Relaxed surfaces of PrNiSiN (P4/nmm)

Miller indices refer to the conventional cell with roughly a = 3.8 Å, c = 8.3 Å. A slab's termination, or an adsorbate's site, needn't be the most stable one. Unless it was free, the lattice is the bulk crystal's, which may come from another functional.

A (304) slab (20 N, 20 Ni, 20 Pr and 20 Si atoms), relaxed in r2SCAN:
80
Lattice="3.784 0 0 0 29.1492 0 0 0 27.1852" pbc="T T F"
Pr 0.946 2.02 8.005
Ni 0.946 27.812 8.184
N 0.946 24.051 8.386
Si 2.838 28.824 8.482
Si 0.946 25.672 8.796
Pr 0.946 11.05 9.092
N 0.946 3.927 9.238
Ni 0.946 7.663 9.286
N 2.838 1.228 9.399
Ni 2.838 26.743 9.531
Si 2.838 8.684 9.57
Pr 2.838 23.458 9.63
Si 0.946 5.506 9.901
Pr 0.946 20.046 10.142
N 0.946 12.953 10.327
Ni 0.946 16.696 10.387
N 2.838 10.255 10.464
Ni 2.838 6.593 10.605
Si 2.838 17.696 10.72
Pr 2.838 3.287 10.821
Si 0.946 14.53 10.995
Pr 0.946 29.123 11.015
Ni 0.946 25.76 11.151
N 0.946 22.1 11.289
N 2.838 19.284 11.575
Ni 2.838 15.609 11.706
Si 2.838 26.791 11.795
Pr 2.838 12.316 11.913
Pr 0.946 9.013 12.097
Ni 0.946 5.631 12.225
Si 0.946 23.648 12.16
N 0.946 2.055 12.342
Ni 2.838 24.747 12.737
N 2.838 28.304 12.701
Si 2.838 6.703 12.868
Pr 2.838 21.379 12.98
Si 0.946 3.586 13.223
Pr 0.946 18.061 13.2
Ni 0.946 14.663 13.321
N 0.946 11.094 13.434
N 2.838 8.231 13.752
Ni 2.838 4.661 13.864
Pr 2.838 1.264 13.986
Si 2.838 15.739 13.962
Pr 0.946 27.095 14.205
Si 0.946 12.622 14.318
Ni 0.946 23.727 14.448
N 0.946 20.17 14.485
N 2.838 17.27 14.844
Ni 2.838 13.694 14.96
Si 2.838 24.826 15.025
Pr 2.838 10.311 15.088
Pr 0.946 7.009 15.272
Si 0.946 21.683 15.39
Ni 0.946 3.715 15.479
N 0.946 0.04 15.61
N 2.838 26.374 15.896
Ni 2.838 22.714 16.035
Si 2.838 4.795 16.19
Pr 2.838 19.351 16.17
Pr 0.946 16.037 16.364
Si 0.946 1.629 16.466
Ni 0.946 12.732 16.58
N 0.946 9.07 16.721
Ni 2.838 2.628 16.799
N 2.838 6.372 16.859
Pr 2.838 28.428 17.043
Si 2.838 13.819 17.284
Si 0.946 10.641 17.615
Pr 0.946 25.016 17.556
Ni 0.946 21.731 17.654
N 0.946 18.097 17.787
Ni 2.838 11.661 17.9
N 2.838 15.397 17.947
Pr 2.838 8.275 18.093
Si 2.838 22.802 18.389
Si 0.946 19.65 18.703
N 2.838 24.423 18.799
Ni 2.838 20.662 19.001
Pr 2.838 17.305 19.181

A (301) slab (18 N, 18 Ni, 18 Pr and 18 Si atoms), relaxed in r2SCAN:
72
Lattice="3.784 0 0 0 25.1971 0 0 0 27.8073" pbc="T T F"
Pr 0.946 2.827 7.967
N 0.946 5.069 8.332
Si 0.946 6.806 8.299
Ni 2.838 7.899 8.746
Pr 0.946 10.922 9.181
Si 2.838 0.797 9.352
N 2.838 2.604 9.502
Si 0.946 14.949 9.531
Ni 0.946 24.938 9.483
N 0.946 13.217 9.579
Pr 2.838 5.094 10.033
Ni 2.838 16.064 9.995
Ni 0.946 7.826 10.471
Pr 0.946 19.126 10.454
Si 2.838 9.029 10.673
N 2.838 10.802 10.824
Si 0.946 23.134 10.85
N 0.946 21.417 10.869
Ni 2.838 24.433 11.094
Pr 2.838 13.243 11.262
Pr 0.946 2.082 11.528
Ni 0.946 16.012 11.711
N 0.946 4.541 11.882
Si 2.838 17.218 11.918
N 2.838 18.994 12.095
Si 0.946 6.285 12.156
Ni 2.838 7.521 12.343
Pr 2.838 21.445 12.56
Pr 0.946 10.282 12.799
Ni 0.946 24.19 12.963
Si 2.838 0.239 13.128
N 0.946 12.731 13.146
N 2.838 1.995 13.333
Si 0.946 14.473 13.402
Ni 2.838 15.709 13.586
Pr 2.838 4.447 13.75
Pr 0.946 18.477 14.057
Ni 0.946 7.215 14.222
Si 2.838 8.451 14.405
N 0.946 20.929 14.474
N 2.838 10.193 14.661
Si 0.946 22.685 14.679
Ni 2.838 23.931 14.845
Pr 2.838 12.642 15.009
Pr 0.946 1.479 15.247
Ni 0.946 15.403 15.465
N 0.946 3.93 15.712
Si 2.838 16.639 15.651
Si 0.946 5.706 15.889
N 2.838 18.383 15.925
Ni 2.838 6.912 16.097
Pr 2.838 20.842 16.28
Pr 0.946 9.681 16.546
Ni 0.946 23.688 16.713
N 2.838 1.507 16.938
N 0.946 12.122 16.983
Si 2.838 24.987 16.958
Si 0.946 13.895 17.135
Ni 2.838 15.098 17.336
Pr 2.838 3.798 17.353
Ni 0.946 6.86 17.812
Pr 0.946 17.83 17.775
N 2.838 9.707 18.228
Si 2.838 7.975 18.276
N 0.946 20.32 18.305
Ni 2.838 23.183 18.324
Si 0.946 22.127 18.455
Pr 2.838 12.002 18.626
Ni 0.946 15.025 19.061
Si 2.838 16.118 19.509
N 2.838 17.855 19.475
Pr 2.838 20.097 19.84

A (100) slab (6 N, 6 Ni, 6 Pr and 6 Si atoms), relaxed in r2SCAN:
24
Lattice="3.784 0 0 0 8.3038 0 0 0 25.0201" pbc="T T F"
Si 0.946 1.375 7.666
Pr 0.946 5.401 7.925
Ni 2.838 0.207 7.956
N 0.946 3.079 7.975
Pr 2.838 2.796 9.637
N 2.838 5.287 9.555
Si 2.838 7.068 9.674
Ni 0.946 8.292 9.656
Si 0.946 1.248 11.566
N 0.946 3.01 11.575
Pr 0.946 5.493 11.592
Ni 2.838 8.299 11.555
Pr 2.838 2.81 13.428
N 2.838 5.294 13.445
Ni 0.946 0.005 13.465
Si 2.838 7.056 13.454
Si 0.946 1.236 15.346
Ni 2.838 0.012 15.364
Pr 0.946 5.507 15.383
N 0.946 3.017 15.465
N 2.838 5.225 17.045
Pr 2.838 2.902 17.095
Ni 0.946 8.097 17.064
Si 2.838 6.929 17.354
